Relaxed structures: β-In0.25Ga1.75O3/β-Al1.5In0.5O3 on β-In0.25Ga1.75O3(−201)

Each layer is strained to the substrate's lattice, and an alloy is one ordered cell. In a superlattice, the layers' middles were held while the interfaces relaxed.

Bulk beta-Al1.5In0.5O3, strained in its (-201) plane (Al1.5In0.5O3), relaxed in r2SCAN:
{"group": "P2/m", "cell": {"a": 5.781, "b": 3.086, "c": 12.241, "beta": 101.96}, "sites": [["Al", "2m", 0.2881, 0, 0.0822], ["Al", "2n", 0.2054, 0.5, 0.8538], ["Al", "2n", 0.3024, 0.5, 0.5959], ["In", "2m", 0.1657, 0, 0.3379], ["O", "2m", 0.0465, 0, 0.1561], ["O", "2m", 0.2444, 0, 0.5216], ["O", "2m", 0.4046, 0, 0.8535], ["O", "2n", 0.1069, 0.5, 0.6906], ["O", "2n", 0.2479, 0.5, 0.0079], ["O", "2n", 0.4042, 0.5, 0.337]]}

A superlattice of the two layers (18 Al, 21 Ga, 9 In and 72 O atoms), relaxed in r2SCAN:
120
Lattice="14.9957 0 0 0 3.086 0 5.8879 0 28.0434" pbc="T T T"
Ga 9.954 0 0.005
Ga 2.243 1.543 0.003
Al 12.666 1.543 0.037
O 13.384 0 0.95
O 10.979 1.543 1.007
O 3.224 0 1.094
O 5.963 1.543 1.089
O 0.736 1.543 1.236
O 8.383 0 1.285
Al 14.997 0 1.743
Al 7.564 1.543 1.734
Al 11.023 1.543 2.794
Al 3.411 0 2.894
O 10.266 0 3.272
O 2.663 1.543 3.374
O 15.308 0 3.534
O 7.38 1.543 3.525
O 12.605 1.543 3.521
O 4.995 0 3.714
In 8.511 0 4.57
In 13.425 0 4.645
Al 1.279 1.543 4.606
Al 5.689 1.543 4.613
O 1.97 0 5.529
O 6.635 0 5.699
O 9.334 1.543 5.68
O 14.62 1.543 5.659
O 4.293 1.543 5.853
O 11.693 0 5.996
Al 3.556 0 6.354
Al 10.894 1.543 6.414
Al 14.54 1.543 7.435
Al 6.882 0 7.496
O 13.741 0 7.854
O 6.145 1.543 7.996
O 3.803 0 8.151
O 10.813 1.543 8.191
O 16.1 1.543 8.17
O 8.468 0 8.321
In 11.995 0 9.17
Al 4.748 1.543 9.207
Al 9.159 1.543 9.244
In 16.922 0 9.28
O 5.437 0 10.124
O 10.117 0 10.301
O 3.094 1.543 10.274
O 12.806 1.543 10.298
O 7.772 1.543 10.462
O 15.172 0 10.61
Al 7.019 0 10.931
Al 14.371 1.543 11.024
Al 3.022 1.543 12.049
Al 10.4 0 12.083
O 17.222 0 12.488
O 9.679 1.543 12.592
O 7.24 0 12.723
O 4.595 1.543 12.741
O 14.305 1.543 12.8
O 11.969 0 12.922
In 15.472 0 13.8
Ga 8.195 1.543 13.801
Al 12.643 1.543 13.848
In 5.381 0 13.878
O 8.827 0 14.829
O 13.572 0 14.891
O 6.506 1.543 14.899
O 16.196 1.543 14.983
O 11.29 1.543 15.11
O 3.709 0 15.21
Ga 10.459 0 15.673
Ga 17.845 1.543 15.717
Ga 13.841 0 16.746
Ga 6.609 1.543 16.748
O 5.729 0 17.239
O 13.023 1.543 17.346
O 10.587 0 17.544
O 15.495 0 17.579
O 8.218 1.543 17.587
O 17.906 1.543 17.557
In 4.054 0 18.572
Ga 8.872 0 18.583
Ga 11.551 1.543 18.581
Ga 16.158 1.543 18.588
O 12.204 0 19.61
O 17.127 0 19.64
O 9.827 1.543 19.579
O 4.805 1.543 19.749
O 7.368 0 19.841
O 14.702 1.543 19.845
Ga 13.868 0 20.41
Ga 6.5 1.543 20.378
Ga 10.059 1.543 21.431
Ga 17.328 0 21.5
O 9.219 0 21.988
O 16.497 1.543 22.071
O 6.431 1.543 22.238
O 14.057 0 22.278
O 18.976 0 22.327
O 11.677 1.543 22.295
In 7.531 0 23.316
Ga 12.335 0 23.296
Ga 15.045 1.543 23.329
Ga 19.651 1.543 23.302
O 13.318 1.543 24.31
O 5.609 0 24.384
O 15.699 0 24.364
O 8.293 1.543 24.476
O 10.85 0 24.571
O 18.179 1.543 24.581
Ga 9.985 1.543 25.112
Ga 17.367 0 25.184
Ga 13.551 1.543 26.166
Ga 5.773 0 26.26
O 12.705 0 26.701
O 19.92 1.543 26.815
O 9.9 1.543 26.971
O 7.438 0 27.072
O 17.582 0 27.057
O 15.16 1.543 27.068
In 11.013 0 28.028
